Relaxed structures from a DFT study of these cases:
- an O vacancy with added N near the interface of amorphous Al2O3 on amorphous In3GaZn2O8
- an O vacancy near the interface of amorphous Al2O3 on amorphous In3GaZn2O8

They can include metastable forms and reference structures, such as a clean host or a free molecule. Learned potentials proposed many of the starting structures, and made any amorphous part.

A periodic cell (Al52Ga10In30NO157Zn20, net moment 1 μB), relaxed in r2SCAN:
270
Lattice="11 0 0 0 11 0 0 0 26.1985" pbc="T T T"
O 7.52 9.447 0.25
O 0.367 10.13 0.185
In 8.304 3.499 0.299
In 2.533 3.76 0.6
O 5.569 7.113 0.611
Zn 6.881 0.203 0.821
Zn 3.554 0.378 0.76
O 9.253 5.184 0.98
O 5.951 3.172 1.15
Ga 5.736 5.224 1.051
In 3.488 7.451 1.086
In 9.384 9.141 1.114
O 1.338 7.77 1.167
O 3.852 5.21 1.413
In 0.108 6.059 1.421
Zn 0.038 2.478 1.566
O 9.171 2.262 1.7
O 3.281 9.704 1.717
O 3.294 2.066 1.904
Zn 1.341 9.747 1.939
O 1.033 4.013 2.261
O 9.431 7.501 2.43
O 5.846 0.114 2.46
O 0.859 0.836 2.542
O 8.85 10.551 2.583
Zn 8.464 5.716 2.676
In 5.324 2.132 2.813
O 6.532 5.619 2.763
O 3.957 7.285 3.147
Ga 2.34 1.566 3.45
Zn 4.126 5.203 3.404
Ga 10.339 0.139 3.491
Zn 8.866 2.759 3.516
In 4.31 9.493 3.538
O 0.583 6.543 3.621
O 0.243 9.475 3.619
O 7.16 1.99 3.945
O 9.447 4.531 4.014
Ga 10.194 7.753 4.13
O 4.711 3.551 4.23
O 6.166 8.941 4.217
In 7.281 10.716 4.168
O 3.576 0.418 4.263
In 0.656 4.463 4.313
Zn 2.336 7.152 4.278
O 10.027 1.527 4.607
In 6.434 6.902 4.567
O 2.666 5.319 4.823
O 1.782 2.604 4.864
O 8.549 7.154 5.046
O 2.986 8.75 5.201
Zn 1.205 9.501 5.345
In 6.353 2.899 5.646
O 8.852 10.173 5.596
O 6.867 5.011 5.694
O 10.868 8.126 5.899
Zn 4.34 0.523 6.041
O 6.388 0.519 6.009
In 3.2 3.886 6.14
In 8.976 5.037 6.061
O 0.121 4.859 6.318
O 5.194 6.968 6.287
In 9.153 1.057 6.481
Zn 1.221 1.583 6.476
O 4.559 2.388 6.63
O 8.174 2.984 6.777
O 1.279 10.664 6.832
In 8.894 8.438 6.875
Zn 0.424 6.596 7.057
In 3.924 8.312 7.115
Zn 5.887 5.508 7.326
O 10.668 1.896 7.514
O 4.327 10.352 7.623
O 2.155 2.86 7.687
O 9.4 6.464 7.665
O 1.827 7.799 7.849
O 7.193 8.777 8.045
In 6.455 10.799 8.033
O 4.212 4.732 8.09
Ga 0.965 9.505 8.193
O 8.385 0.587 8.423
In 4.011 2.584 8.71
O 10.213 9.199 8.783
O 5.97 1.763 8.942
In 7.819 2.809 8.882
O 6.881 4.851 8.926
In 0.406 3.039 9.007
Zn 8.678 5.649 9.259
O 4.386 8.1 9.252
O 9.529 3.912 9.705
Zn 2.374 7.566 9.785
O 1.827 9.716 9.825
In 3.964 10.17 9.887
O 3.25 1.14 10.028
In 6.59 8.229 9.983
In 4.906 5.209 10.052
In 9.288 0.134 10.23
O 6.084 10.275 10.219
O 1.837 3.697 10.345
Ga 10.206 8.1 10.325
O 10.857 1.446 10.427
O 8.555 7.243 10.428
O 0.6 6.959 10.554
Zn 1.479 0.475 10.668
O 4.643 3.283 10.764
Zn 6.015 1.677 10.945
O 8.014 1.769 10.893
O 3.262 6.318 11.023
O 6.059 6.514 11.165
O 9.929 9.54 11.547
Ga 3.008 2.736 11.57
In 1.472 5.311 11.65
In 9.398 3.048 11.826
O 3.718 9.522 12.006
Zn 7.919 6.374 12.133
O 2.094 1.292 12.345
In 4.512 7.473 12.319
O 7.979 4.509 12.546
O 10.855 4.366 12.554
O 6.257 8.605 12.64
O 5.315 1.249 12.675
O 2.767 4.098 12.828
Zn 5.494 10.368 12.799
O 10.002 1.473 13.262
Ga 9.944 8.915 13.319
O 8.691 7.556 13.498
Ga 0.817 1.382 13.623
In 2.419 9.399 13.623
O 0.612 8.187 13.734
O 3.381 7.505 14.005
N 5.62 4.005 14.145
Ga 5.852 2.111 14.192
Al 0.049 4.247 14.289
Al 7.608 4.246 14.255
Zn 3.769 4.526 14.329
O 7.672 2.449 14.528
O 1.217 10.843 14.54
In 7.125 8.518 14.567
O 6.333 10.457 14.652
O 0.857 2.781 14.787
O 1.197 5.45 14.801
O 9.405 9.916 14.809
O 9.441 4.546 14.982
Al 0.761 7.105 15.14
In 9.111 1.091 15.202
O 7.273 5.713 15.356
O 3.104 9.447 15.668
O 5.191 1.586 15.903
O 3.96 5.808 15.897
O 10.165 7.264 15.925
Al 3.642 7.686 15.876
O 5.595 7.688 15.899
Al 8.947 5.958 15.984
Al 1.795 10.496 16.247
Al 6.101 0.079 16.26
O 2.907 3.535 16.279
Al 5.707 5.853 16.34
Al 9.709 8.981 16.336
O 1.931 7.14 16.425
Al 2.212 5.251 16.521
Al 1.17 2.618 16.567
O 8.023 8.49 16.622
O 10.312 2.015 16.741
O 7.785 0.392 16.779
O 2.022 1.11 16.857
Al 4.439 2.878 16.925
O 0.253 9.718 16.936
O 5.683 4.17 17.139
O 0.496 4.261 17.12
O 5.465 9.873 17.377
Al 9.718 3.541 17.467
O 8.833 5.127 17.538
Al 6.468 8.277 17.475
O 7.963 2.867 17.863
O 6.564 6.397 17.94
O 3.929 7.781 17.878
Al 7.194 4.452 18.089
O 2.556 10.235 18.21
Al 7.87 1.201 18.345
O 2.456 5.315 18.325
O 4.154 2.024 18.428
Al 4.078 9.434 18.361
Al 2.493 1.109 18.698
Al 0.798 9.605 18.672
O 1.365 2.547 18.769
Al 2.671 6.967 18.827
Al 1.07 4.379 19.027
O 6.427 0.591 19.189
O 1.29 7.992 19.172
O 6.772 8.553 19.234
O 10.107 3.464 19.261
O 10.109 9.084 19.27
O 9.278 0.859 19.376
Al 10.835 1.836 19.545
O 10.986 5.73 19.495
O 0.751 0.195 19.564
Al 7.163 6.818 19.663
Al 5.02 1.547 19.934
O 7.43 4.752 19.856
Al 10.626 7.431 19.914
Al 9.373 5.037 19.998
O 8.87 6.813 20.031
O 4.495 9.395 20.149
Al 6.343 9.996 20.305
Al 9.437 10.335 20.276
O 3.316 0.882 20.387
O 3.403 6.785 20.451
O 1.841 4.284 20.823
O 5.848 2.856 20.92
O 5.891 6.417 20.858
O 7.933 10.193 21.095
Al 4.766 7.778 21.246
O 0.407 1.904 21.276
Al 6.068 4.667 21.282
O 5.519 0.382 21.412
Al 0.91 0.191 21.47
Al 2.913 5.503 21.545
Al 3.75 10.495 21.494
O 0.091 7.446 21.634
O 2.041 9.833 21.558
O 9.716 4.688 21.719
O 10.374 10.4 21.75
Al 1.374 3.101 22.047
O 6.114 8.782 21.959
Al 6.392 1.73 22.244
O 4.322 4.59 22.164
Al 1.665 8.151 22.376
Al 0.106 5.77 22.535
O 3.593 8.252 22.562
O 8.089 2.149 22.68
O 1.889 6.31 22.724
Al 7.526 9.492 22.66
O 7.118 4.783 22.8
Al 8.68 3.881 22.897
O 2.76 2.404 22.957
O 0.668 4.07 23.278
O 3.925 10.892 23.322
O 0.975 0.424 23.447
Al 10.432 9.972 23.444
Al 4.103 3.428 23.495
O 8.964 8.852 23.476
O 7.004 10.967 23.642
O 5.544 2.388 23.669
Al 2.611 0.886 23.881
O 0.728 8.794 23.867
O 10.119 5.961 23.986
O 4.983 6.384 24.086
Al 8.318 1.207 24.219
Al 6.533 5.708 24.224
Al 4.101 7.844 24.188
Al 5.348 10.732 24.371
O 9.265 3.511 24.539
Al 9.276 7.371 24.478
O 9.77 0.278 24.563
O 7.557 7.056 24.824
O 5.345 9.029 24.812
Al 10.966 4.091 24.882
Al 0.462 0.704 25.341
O 3.98 3.401 25.275
O 2.79 8.028 25.338
O 2.292 0.771 25.568
O 7.416 1.748 25.643
Al 5.65 2.586 25.59
O 6.564 4.55 25.563
Al 0.999 8.443 25.637
O 5.144 0.74 25.823
O 0.332 2.451 25.794
Al 6.532 8.157 25.812
O 10.226 7.85 25.873
O 1.037 5.029 25.962

A periodic cell (Al52Ga10In30NO157Zn20, net moment 1 μB), relaxed in r2SCAN:
270
Lattice="11 0 0 0 11 0 0 0 26.1985" pbc="T T T"
O 7.539 9.478 0.248
O 0.336 10.072 0.209
In 8.242 3.523 0.397
In 2.553 3.748 0.646
O 5.543 7.165 0.629
Zn 6.938 0.242 0.815
Zn 3.601 0.34 0.777
O 9.223 5.189 1.014
Ga 5.73 5.274 1.051
In 3.466 7.457 1.105
In 9.395 9.112 1.086
O 5.972 3.196 1.153
O 1.314 7.735 1.161
O 3.852 5.221 1.418
In 0.089 6.03 1.427
Zn 0.046 2.422 1.628
O 9.178 2.244 1.712
O 3.273 9.676 1.74
O 3.292 2.039 1.912
Zn 1.337 9.721 1.959
O 1.036 3.981 2.273
O 5.85 0.116 2.43
O 9.444 7.495 2.415
O 0.863 0.792 2.564
O 8.853 10.527 2.571
Zn 8.456 5.732 2.721
In 5.332 2.125 2.797
O 6.523 5.635 2.76
O 3.934 7.264 3.168
Zn 4.126 5.193 3.421
Ga 10.325 0.095 3.513
Ga 2.34 1.543 3.47
Zn 8.868 2.737 3.534
O 0.569 6.513 3.62
O 0.244 9.442 3.633
In 4.283 9.458 3.573
O 7.161 1.974 3.94
O 9.441 4.512 4.019
Ga 10.193 7.737 4.126
In 7.265 10.704 4.149
O 4.71 3.53 4.207
O 6.155 8.925 4.207
O 3.551 0.377 4.273
In 0.648 4.437 4.322
Zn 2.312 7.125 4.296
O 10.045 1.512 4.603
In 6.416 6.891 4.579
O 2.656 5.292 4.826
O 1.773 2.581 4.882
O 8.54 7.134 5.018
O 2.95 8.721 5.222
Zn 1.182 9.49 5.375
In 6.319 2.883 5.631
O 8.851 10.166 5.565
O 6.851 5 5.687
O 10.85 8.101 5.903
Zn 4.309 0.507 6.047
O 6.344 0.493 5.98
In 8.96 5.002 6.068
In 3.154 3.893 6.188
O 0.111 4.845 6.316
O 5.153 6.934 6.275
In 9.162 1.048 6.469
Zn 1.187 1.586 6.513
O 4.522 2.379 6.616
O 8.142 2.958 6.745
In 8.88 8.418 6.851
O 1.209 10.657 6.859
Zn 0.392 6.573 7.074
In 3.888 8.267 7.129
Zn 5.864 5.486 7.324
O 10.629 1.951 7.526
O 4.296 10.309 7.611
O 2.126 2.845 7.721
O 9.368 6.438 7.659
O 1.79 7.767 7.871
O 7.163 8.738 7.991
In 6.426 10.759 7.998
O 4.175 4.72 8.079
Ga 0.942 9.479 8.216
O 8.355 0.549 8.368
In 3.994 2.554 8.704
In 7.782 2.775 8.848
O 10.18 9.173 8.787
O 5.946 1.718 8.91
O 6.835 4.823 8.915
In 0.388 3.037 9.077
O 4.367 8.044 9.244
Zn 8.642 5.604 9.255
O 9.456 3.857 9.684
Zn 2.299 7.515 9.817
O 1.809 9.665 9.846
In 6.561 8.172 9.926
In 3.949 10.122 9.877
O 3.244 1.088 9.992
In 9.283 0.072 10.146
In 4.828 5.202 10.054
O 6.073 10.219 10.187
Ga 10.162 8.062 10.335
O 10.845 1.375 10.394
O 1.839 3.758 10.368
O 8.51 7.209 10.405
O 0.538 6.917 10.603
Zn 1.484 0.453 10.663
O 4.631 3.25 10.734
Zn 5.967 1.617 10.91
O 7.967 1.666 10.853
O 3.213 6.315 11.058
O 6.022 6.49 11.153
O 9.862 9.527 11.51
Ga 2.984 2.771 11.558
In 9.276 2.927 11.818
In 1.423 5.331 11.827
O 3.743 9.533 12.008
Zn 7.885 6.382 12.135
O 2.103 1.305 12.317
In 4.492 7.469 12.313
O 10.855 4.014 12.413
O 7.979 4.515 12.565
O 5.356 1.21 12.677
O 6.26 8.557 12.668
O 2.852 4.093 12.843
Zn 5.544 10.334 12.789
O 10.018 1.397 13.293
Ga 9.927 8.977 13.291
O 8.719 7.568 13.479
Ga 0.836 1.449 13.601
In 2.47 9.488 13.647
O 0.632 8.402 13.721
O 0.911 5.687 14.009
O 3.395 7.543 14.014
Al 10.971 4.24 14.137
Ga 5.898 2.075 14.185
N 5.657 3.968 14.196
Al 7.62 4.239 14.271
Zn 3.813 4.477 14.368
O 7.715 2.432 14.507
In 7.145 8.492 14.575
O 1.323 10.969 14.582
O 0.924 2.893 14.735
O 6.363 10.438 14.668
O 9.409 9.925 14.819
Al 0.757 7.114 14.939
O 9.451 4.528 15
In 9.147 1.075 15.213
O 7.308 5.739 15.346
O 3.063 9.404 15.727
O 5.244 1.569 15.915
O 4.023 5.796 15.935
O 10.216 7.275 15.855
Al 3.628 7.651 15.863
O 5.614 7.694 15.93
Al 8.986 5.993 15.959
O 1.904 6.911 16.231
Al 6.148 0.064 16.277
O 2.994 3.542 16.281
Al 9.762 8.973 16.314
Al 1.819 10.544 16.276
Al 5.763 5.867 16.35
Al 1.219 2.66 16.494
O 8.078 8.461 16.628
O 10.386 2.072 16.693
Al 2.369 5.218 16.701
O 7.828 0.395 16.795
O 2.055 1.166 16.886
Al 4.527 2.866 16.935
O 0.278 9.746 16.944
O 0.635 4.328 17.046
O 5.749 4.174 17.141
Al 9.771 3.583 17.409
O 5.49 9.86 17.39
O 8.887 5.168 17.524
Al 6.523 8.284 17.482
O 8.03 2.896 17.834
O 3.843 7.777 17.871
O 6.596 6.407 17.953
Al 7.25 4.475 18.09
O 2.58 10.284 18.225
Al 7.903 1.238 18.344
Al 4.078 9.431 18.346
O 4.203 2.063 18.451
O 2.533 5.326 18.457
Al 2.536 1.164 18.716
Al 0.82 9.646 18.682
O 1.419 2.597 18.828
Al 2.692 6.989 18.951
Al 1.091 4.397 19.087
O 6.455 0.628 19.169
O 10.183 3.513 19.197
O 1.31 8.026 19.17
O 6.796 8.563 19.241
O 10.132 9.119 19.278
O 9.311 0.909 19.374
O 0.017 5.78 19.45
O 0.767 0.229 19.576
Al 10.872 1.875 19.551
Al 7.184 6.831 19.683
O 7.471 4.773 19.855
Al 10.64 7.465 19.912
Al 5.064 1.583 19.965
Al 9.409 5.065 19.957
O 8.896 6.837 20.034
O 4.509 9.401 20.143
Al 6.357 10.026 20.285
Al 9.459 10.38 20.27
O 3.339 0.924 20.402
O 3.402 6.818 20.555
O 1.809 4.345 20.909
O 5.903 6.429 20.869
O 5.892 2.874 20.965
O 7.947 10.234 21.071
O 0.411 1.928 21.293
Al 6.109 4.676 21.315
Al 4.797 7.805 21.298
O 5.549 0.405 21.391
Al 0.925 0.215 21.479
Al 3.773 10.527 21.483
O 9.806 4.663 21.638
Al 2.915 5.531 21.648
O 0.123 7.458 21.628
O 2.058 9.857 21.557
O 10.383 10.427 21.752
O 6.135 8.821 21.976
Al 1.347 3.124 22.095
O 4.334 4.605 22.208
Al 6.478 1.719 22.299
Al 1.674 8.181 22.396
Al 0.082 5.781 22.531
O 3.595 8.291 22.592
O 8.142 2.302 22.691
Al 7.527 9.595 22.659
O 7.153 4.873 22.827
O 1.858 6.33 22.814
O 2.738 2.433 23.008
Al 8.787 4.1 22.977
O 0.613 4.07 23.341
O 3.958 10.935 23.3
O 0.99 0.437 23.447
Al 10.414 10.008 23.445
Al 4.114 3.426 23.516
O 8.942 8.91 23.481
O 7.009 0.099 23.58
O 5.56 2.411 23.688
O 9.792 5.904 23.781
Al 2.627 0.879 23.889
O 0.712 8.821 23.868
O 4.959 6.435 24.098
Al 6.511 5.767 24.239
Al 4.101 7.907 24.219
Al 8.497 1.49 24.259
Al 9.204 7.39 24.43
Al 5.385 10.803 24.355
O 9.801 0.327 24.58
O 9.311 3.37 24.603
O 5.344 9.1 24.825
O 7.509 7.119 24.85
Al 0.038 3.862 24.971
O 3.978 3.397 25.3
Al 0.506 0.615 25.367
O 2.777 8.049 25.354
O 2.327 0.632 25.567
Al 5.657 2.593 25.595
O 6.562 4.606 25.576
Al 0.983 8.412 25.63
O 7.431 1.789 25.66
O 5.161 0.769 25.832
O 10.225 7.777 25.808
Al 6.508 8.216 25.836
O 0.431 2.341 25.864
O 0.993 4.962 25.974

A periodic cell (Al52Ga10In30NO157Zn20, charge +1), relaxed in r2SCAN:
270
Lattice="11 0 0 0 11 0 0 0 26.1985" pbc="T T T"
O 0.333 10.074 0.213
O 7.536 9.479 0.254
In 8.245 3.52 0.4
In 2.555 3.754 0.644
O 5.547 7.166 0.633
Zn 6.923 0.24 0.81
Zn 3.596 0.345 0.774
O 9.222 5.188 1.02
Ga 5.733 5.276 1.05
In 3.47 7.461 1.103
In 9.393 9.118 1.083
O 5.977 3.2 1.159
O 1.319 7.738 1.164
O 3.855 5.224 1.423
In 0.085 6.04 1.42
Zn 0.051 2.434 1.622
O 9.184 2.245 1.72
O 3.274 9.681 1.74
O 3.299 2.045 1.917
Zn 1.339 9.719 1.956
O 1.042 3.985 2.28
O 5.85 0.117 2.442
O 9.44 7.503 2.419
O 0.866 0.801 2.562
O 8.856 10.527 2.581
Zn 8.453 5.739 2.719
In 5.335 2.131 2.8
O 6.519 5.635 2.771
O 3.942 7.272 3.17
Zn 4.128 5.196 3.416
Ga 10.333 0.108 3.501
Ga 2.342 1.547 3.467
Zn 8.876 2.74 3.538
O 0.568 6.525 3.626
O 0.247 9.451 3.636
In 4.289 9.467 3.566
O 7.168 1.979 3.945
O 9.441 4.517 4.023
Ga 10.193 7.75 4.125
In 7.268 10.704 4.144
O 4.708 3.533 4.224
O 6.149 8.933 4.236
O 3.546 0.378 4.279
In 0.647 4.451 4.321
Zn 2.315 7.136 4.286
O 10.059 1.511 4.616
In 6.41 6.894 4.576
O 2.656 5.303 4.824
O 1.78 2.583 4.89
O 8.537 7.135 5.024
O 2.955 8.725 5.229
Zn 1.188 9.498 5.369
In 6.328 2.877 5.637
O 8.838 10.164 5.578
O 6.848 4.997 5.702
O 10.848 8.114 5.91
Zn 4.312 0.503 6.043
O 6.346 0.503 5.985
In 8.961 5.018 6.061
In 3.172 3.887 6.157
O 0.109 4.842 6.324
O 5.162 6.937 6.29
In 9.161 1.043 6.465
Zn 1.186 1.6 6.506
O 4.521 2.375 6.624
O 8.163 2.959 6.75
In 8.871 8.418 6.849
O 1.211 10.671 6.854
Zn 0.395 6.579 7.062
In 3.887 8.272 7.129
Zn 5.862 5.485 7.329
O 10.646 1.916 7.553
O 4.294 10.319 7.623
O 2.116 2.868 7.723
O 9.369 6.447 7.662
O 1.788 7.778 7.874
O 7.166 8.751 8.012
In 6.426 10.764 7.996
O 4.177 4.721 8.087
Ga 0.938 9.486 8.209
O 8.354 0.561 8.367
In 4 2.561 8.698
In 7.783 2.775 8.845
O 10.181 9.188 8.8
O 5.947 1.718 8.906
O 6.836 4.824 8.92
In 0.393 3.055 9.083
Zn 8.643 5.612 9.248
O 4.358 8.053 9.255
O 9.461 3.862 9.676
Zn 2.307 7.512 9.811
O 1.805 9.69 9.84
In 6.559 8.184 9.938
In 3.938 10.139 9.873
O 3.231 1.121 10.017
In 9.289 0.059 10.133
In 4.842 5.202 10.062
O 6.059 10.232 10.21
Ga 10.169 8.058 10.338
O 10.824 1.401 10.42
O 1.849 3.744 10.399
O 8.513 7.207 10.412
O 0.551 6.917 10.604
Zn 1.459 0.452 10.672
O 4.653 3.249 10.729
Zn 5.981 1.62 10.904
O 7.97 1.661 10.852
O 3.219 6.307 11.063
O 6.023 6.501 11.167
Ga 3.014 2.715 11.541
O 9.864 9.526 11.512
In 9.308 2.905 11.791
In 1.447 5.332 11.837
O 3.74 9.545 12.007
Zn 7.879 6.377 12.135
O 2.089 1.286 12.33
In 4.485 7.477 12.316
O 10.834 4.058 12.406
O 7.933 4.488 12.545
O 5.33 1.215 12.665
O 6.252 8.573 12.676
O 2.914 4.057 12.842
Zn 5.533 10.338 12.755
O 10.006 1.415 13.309
Ga 9.924 8.963 13.289
O 8.704 7.561 13.477
Ga 0.828 1.435 13.618
In 2.459 9.494 13.646
O 0.63 8.388 13.7
O 0.956 5.668 14.014
O 3.38 7.549 14.006
Al 10.974 4.244 14.136
Ga 5.915 1.996 14.2
N 5.652 3.903 14.249
Al 7.635 4.231 14.268
Zn 3.813 4.395 14.414
O 7.708 2.432 14.535
In 7.148 8.523 14.577
O 1.298 10.955 14.594
O 0.93 2.895 14.724
O 6.372 10.492 14.65
O 9.398 9.912 14.816
O 9.436 4.55 14.947
Al 0.767 7.109 14.926
In 9.15 1.058 15.231
O 7.287 5.731 15.315
O 3.07 9.412 15.715
O 10.219 7.269 15.832
O 5.231 1.554 15.926
O 4.02 5.798 15.914
Al 8.972 6.003 15.931
Al 3.626 7.656 15.858
O 5.615 7.699 15.915
O 1.902 6.923 16.229
Al 6.146 0.058 16.293
O 3 3.548 16.253
Al 5.757 5.874 16.337
Al 9.768 8.961 16.314
Al 1.825 10.541 16.288
Al 1.208 2.66 16.493
O 8.079 8.443 16.618
O 10.381 2.081 16.681
Al 2.354 5.227 16.694
O 7.829 0.386 16.801
O 2.058 1.173 16.879
Al 4.52 2.859 16.939
O 0.276 9.742 16.943
O 0.633 4.333 17.02
O 5.752 4.167 17.103
Al 9.767 3.583 17.42
O 5.489 9.846 17.384
O 8.878 5.161 17.484
Al 6.521 8.273 17.481
O 8.025 2.891 17.831
O 6.589 6.395 17.94
O 3.844 7.773 17.861
Al 7.251 4.475 18.078
O 2.579 10.281 18.209
Al 4.077 9.425 18.347
Al 7.898 1.235 18.354
O 2.533 5.322 18.447
O 4.194 2.076 18.458
Al 2.526 1.161 18.721
Al 0.819 9.643 18.684
O 1.41 2.602 18.811
Al 2.696 6.986 18.95
Al 1.098 4.398 19.101
O 6.442 0.622 19.159
O 10.176 3.513 19.197
O 1.312 8.023 19.166
O 6.794 8.553 19.236
O 10.133 9.118 19.277
O 9.313 0.905 19.372
O 0.015 5.775 19.446
O 0.777 0.235 19.566
Al 10.87 1.874 19.555
Al 7.183 6.821 19.683
O 7.473 4.774 19.842
Al 10.641 7.463 19.912
Al 5.06 1.58 19.97
Al 9.409 5.064 19.97
O 8.897 6.833 20.027
O 4.506 9.396 20.138
Al 6.352 10.015 20.289
Al 9.455 10.375 20.271
O 3.336 0.917 20.398
O 3.404 6.811 20.551
O 1.814 4.341 20.906
O 5.902 6.421 20.866
O 5.895 2.87 20.965
O 7.943 10.233 21.069
O 0.415 1.93 21.288
Al 6.102 4.67 21.321
Al 4.797 7.798 21.298
O 5.546 0.401 21.388
Al 0.926 0.215 21.481
Al 3.771 10.52 21.485
O 9.807 4.661 21.645
O 0.122 7.454 21.627
O 2.055 9.854 21.552
Al 2.916 5.529 21.651
O 10.383 10.428 21.749
O 6.136 8.817 21.967
Al 1.35 3.123 22.098
O 4.335 4.602 22.209
Al 6.479 1.711 22.303
Al 1.672 8.181 22.396
Al 0.082 5.782 22.539
O 3.595 8.291 22.588
O 8.143 2.3 22.692
Al 7.525 9.593 22.66
O 7.153 4.872 22.827
O 1.859 6.33 22.814
O 2.74 2.431 23.008
Al 8.784 4.095 22.979
O 0.617 4.071 23.342
O 3.956 10.933 23.3
O 0.989 0.438 23.443
Al 10.413 10.009 23.444
Al 4.115 3.423 23.519
O 8.941 8.911 23.482
O 7.005 0.098 23.577
O 5.56 2.408 23.69
O 9.797 5.902 23.789
Al 2.625 0.878 23.888
O 0.71 8.821 23.868
O 4.962 6.437 24.096
Al 6.513 5.767 24.239
Al 4.102 7.909 24.216
Al 8.501 1.495 24.263
Al 9.206 7.39 24.433
Al 5.383 10.805 24.356
O 9.802 0.328 24.58
O 9.311 3.368 24.605
O 5.345 9.1 24.824
O 7.511 7.118 24.853
Al 0.038 3.866 24.97
O 3.98 3.398 25.303
Al 0.504 0.617 25.367
O 2.778 8.05 25.353
O 2.324 0.632 25.566
Al 5.66 2.596 25.596
O 6.561 4.604 25.578
Al 0.985 8.414 25.629
O 7.432 1.789 25.663
O 5.162 0.77 25.836
O 10.227 7.775 25.815
Al 6.509 8.216 25.835
O 0.432 2.344 25.864
O 0.992 4.964 25.978
